Relaxed surfaces of TbNi2GeP (I4mm)

Miller indices refer to the conventional cell with roughly a = 4.0 Å, c = 9.6 Å. A slab's termination, or an adsorbate's site, needn't be the most stable one. Unless it was free, the lattice is the bulk crystal's, which may come from another functional.

A (100) slab (5 Ge, 10 Ni, 5 P and 5 Tb atoms), relaxed in RPBE:
25
Lattice="3.9982 0 0 0 9.7699 0 0 0 23.3764" pbc="T T F"
Ge 0 3.599 7.415
P 0 6.147 7.621
Tb 0 0.041 7.825
Ni 1.999 7.117 7.813
Ni 1.999 2.467 7.888
Tb 1.999 4.875 9.642
P 1.999 1.262 9.706
Ni 0 2.386 9.651
Ni 0 7.215 9.679
Ge 1.999 8.517 9.668
Ni 1.999 2.343 11.688
Ge 0 3.675 11.688
P 0 6.111 11.688
Ni 1.999 7.227 11.688
Tb 0 9.761 11.688
P 1.999 1.262 13.67
Ni 0 2.386 13.725
Tb 1.999 4.875 13.734
Ni 0 7.215 13.697
Ge 1.999 8.517 13.709
Ni 1.999 2.467 15.489
Tb 0 0.041 15.551
Ni 1.999 7.117 15.564
P 0 6.147 15.756
Ge 0 3.599 15.961

A (100) slab with CH3 added as an adsorbate (1 C, 10 Ge, 3 H, 20 Ni, 10 P and 10 Tb atoms), relaxed in RPBE with the first 30 atoms held:
54
Lattice="7.9964 0 0 0 9.7699 0 0 0 23.3764" pbc="T T F"
Ge 0 3.599 6.165
Ge 3.998 3.599 6.165
P 0 6.147 6.371
P 3.998 6.147 6.371
Tb 0 0.041 6.575
Tb 3.998 0.041 6.575
Ni 1.999 2.467 6.638
Ni 5.997 2.467 6.638
Ni 1.999 7.117 6.563
Ni 5.997 7.117 6.563
Ni 0 2.386 8.401
Ni 3.998 2.386 8.401
Tb 1.999 4.875 8.392
Tb 5.997 4.875 8.392
Ni 0 7.215 8.429
Ni 3.998 7.215 8.429
Ge 1.999 8.517 8.418
Ge 5.997 8.517 8.418
P 1.999 1.262 8.456
P 5.997 1.262 8.456
Ni 1.999 2.343 10.438
Ni 5.997 2.343 10.438
Ge 0 3.675 10.438
Ge 3.998 3.675 10.438
P 0 6.111 10.438
P 3.998 6.111 10.438
Ni 1.999 7.227 10.438
Ni 5.997 7.227 10.438
Tb 0 9.761 10.438
Tb 3.998 9.761 10.438
P 1.999 1.282 12.405
P 5.997 1.267 12.424
Ni 0.005 7.229 12.441
Ni 3.993 7.229 12.441
Ge 1.999 8.536 12.443
Ni 0.014 2.384 12.494
Ni 3.984 2.384 12.494
Tb 1.999 4.82 12.502
Tb 5.997 4.886 12.459
Ge 5.997 8.518 12.466
Ni 5.997 2.471 14.237
Tb 0.042 0.066 14.333
Tb 3.956 0.066 14.333
Ni 1.999 7.062 14.264
Ni 5.997 7.115 14.322
Ni 1.999 2.271 14.41
P 4.009 6.13 14.479
P 7.985 6.13 14.479
Ge 0.006 3.621 14.664
Ge 3.992 3.621 14.664
C 1.999 0.885 16.016
H 1.999 9.52 15.96
H 1.137 1.119 16.672
H 2.861 1.119 16.672

A (100) slab with CH3 added as an adsorbate (1 C, 10 Ge, 3 H, 20 Ni, 10 P and 10 Tb atoms), relaxed in RPBE with the first 30 atoms held:
54
Lattice="7.9964 0 0 0 9.7699 0 0 0 23.3764" pbc="T T F"
Ge 0 3.599 6.165
Ge 3.998 3.599 6.165
P 0 6.147 6.371
P 3.998 6.147 6.371
Tb 0 0.041 6.575
Tb 3.998 0.041 6.575
Ni 1.999 2.467 6.638
Ni 5.997 2.467 6.638
Ni 1.999 7.117 6.563
Ni 5.997 7.117 6.563
Ni 0 2.386 8.401
Ni 3.998 2.386 8.401
Tb 1.999 4.875 8.392
Tb 5.997 4.875 8.392
Ni 0 7.215 8.429
Ni 3.998 7.215 8.429
Ge 1.999 8.517 8.418
Ge 5.997 8.517 8.418
P 1.999 1.262 8.456
P 5.997 1.262 8.456
Ni 1.999 2.343 10.438
Ni 5.997 2.343 10.438
Ge 0 3.675 10.438
Ge 3.998 3.675 10.438
P 0 6.111 10.438
P 3.998 6.111 10.438
Ni 1.999 7.227 10.438
Ni 5.997 7.227 10.438
Tb 0 9.761 10.438
Tb 3.998 9.761 10.438
P 1.999 1.244 12.434
P 5.997 1.267 12.435
Ni 4.002 7.235 12.427
Ni 7.992 7.235 12.427
Ge 1.999 8.489 12.412
Ni 4 2.375 12.478
Ni 7.995 2.375 12.478
Tb 1.999 4.949 12.533
Tb 5.997 4.888 12.477
Ge 5.997 8.537 12.455
Ni 1.999 2.532 14.202
Ni 5.997 2.489 14.243
Ni 5.997 7.137 14.3
Tb 0.061 9.709 14.337
Tb 3.937 9.709 14.337
P 0.016 6.189 14.462
P 3.982 6.189 14.462
Ni 1.999 7.381 14.527
Ge 4.005 3.633 14.681
Ge 7.989 3.633 14.681
C 1.999 8.724 16.128
H 1.139 9.343 16.493
H 2.859 9.343 16.493
H 1.999 7.872 16.83

A (100) slab with CH3 added as an adsorbate (1 C, 10 Ge, 3 H, 20 Ni, 10 P and 10 Tb atoms), relaxed in RPBE with the first 30 atoms held:
54
Lattice="7.9964 0 0 0 9.7699 0 0 0 23.3764" pbc="T T F"
Ge 0 3.599 6.165
Ge 3.998 3.599 6.165
P 0 6.147 6.371
P 3.998 6.147 6.371
Tb 0 0.041 6.575
Tb 3.998 0.041 6.575
Ni 1.999 2.467 6.638
Ni 5.997 2.467 6.638
Ni 1.999 7.117 6.563
Ni 5.997 7.117 6.563
Ni 0 2.386 8.401
Ni 3.998 2.386 8.401
Tb 1.999 4.875 8.392
Tb 5.997 4.875 8.392
Ni 0 7.215 8.429
Ni 3.998 7.215 8.429
Ge 1.999 8.517 8.418
Ge 5.997 8.517 8.418
P 1.999 1.262 8.456
P 5.997 1.262 8.456
Ni 1.999 2.343 10.438
Ni 5.997 2.343 10.438
Ge 0 3.675 10.438
Ge 3.998 3.675 10.438
P 0 6.111 10.438
P 3.998 6.111 10.438
Ni 1.999 7.227 10.438
Ni 5.997 7.227 10.438
Tb 0 9.761 10.438
Tb 3.998 9.761 10.438
P 2.001 1.253 12.433
P 5.998 1.255 12.407
Ge 5.998 8.508 12.42
Ni 0.01 2.368 12.484
Ni 3.994 2.37 12.484
Tb 1.999 4.879 12.474
Tb 5.999 4.87 12.462
Ni 0.012 7.231 12.452
Ni 3.99 7.231 12.454
Ge 1.999 8.544 12.482
Ni 5.999 2.584 14.166
Ni 6 7.016 14.239
Ni 2.001 2.45 14.253
Ni 2.001 7.143 14.326
Tb 4.148 0.007 14.392
Tb 7.839 0.012 14.389
P 0.031 6.128 14.485
P 3.97 6.125 14.482
Ge 0.032 3.628 14.688
Ge 3.969 3.632 14.684
C 5.923 9.761 16.222
H 5.403 0.878 16.643
H 5.381 8.859 16.582
H 6.858 9.73 16.821

A (100) slab with CH3 added as an adsorbate (1 C, 10 Ge, 3 H, 20 Ni, 10 P and 10 Tb atoms), relaxed in RPBE with the first 30 atoms held:
54
Lattice="7.9964 0 0 0 9.7699 0 0 0 23.3764" pbc="T T F"
Ge 0 3.599 6.165
Ge 3.998 3.599 6.165
P 0 6.147 6.371
P 3.998 6.147 6.371
Tb 0 0.041 6.575
Tb 3.998 0.041 6.575
Ni 1.999 2.467 6.638
Ni 5.997 2.467 6.638
Ni 1.999 7.117 6.563
Ni 5.997 7.117 6.563
Ni 0 2.386 8.401
Ni 3.998 2.386 8.401
Tb 1.999 4.875 8.392
Tb 5.997 4.875 8.392
Ni 0 7.215 8.429
Ni 3.998 7.215 8.429
Ge 1.999 8.517 8.418
Ge 5.997 8.517 8.418
P 1.999 1.262 8.456
P 5.997 1.262 8.456
Ni 1.999 2.343 10.438
Ni 5.997 2.343 10.438
Ge 0 3.675 10.438
Ge 3.998 3.675 10.438
P 0 6.111 10.438
P 3.998 6.111 10.438
Ni 1.999 7.227 10.438
Ni 5.997 7.227 10.438
Tb 0 9.761 10.438
Tb 3.998 9.761 10.438
P 1.997 1.249 12.416
P 6 1.249 12.416
Ni 0 7.213 12.441
Ni 3.998 7.224 12.449
Ni 0 2.372 12.47
Ni 3.998 2.373 12.457
Tb 2.006 4.869 12.469
Tb 5.99 4.869 12.469
Ge 1.994 8.523 12.471
Ge 6.002 8.523 12.471
Ni 1.997 2.486 14.207
Ni 6 2.486 14.207
Tb 3.998 0.073 14.304
Ni 2.005 7.073 14.286
Ni 5.991 7.073 14.286
P 0 6.106 14.462
P 3.998 6.105 14.479
Tb 0 9.737 14.569
Ge 0 3.627 14.667
Ge 3.998 3.588 14.701
C 0 9.704 16.943
H 0.88 0.467 17.353
H 7.116 0.467 17.353
H 0 8.693 17.385
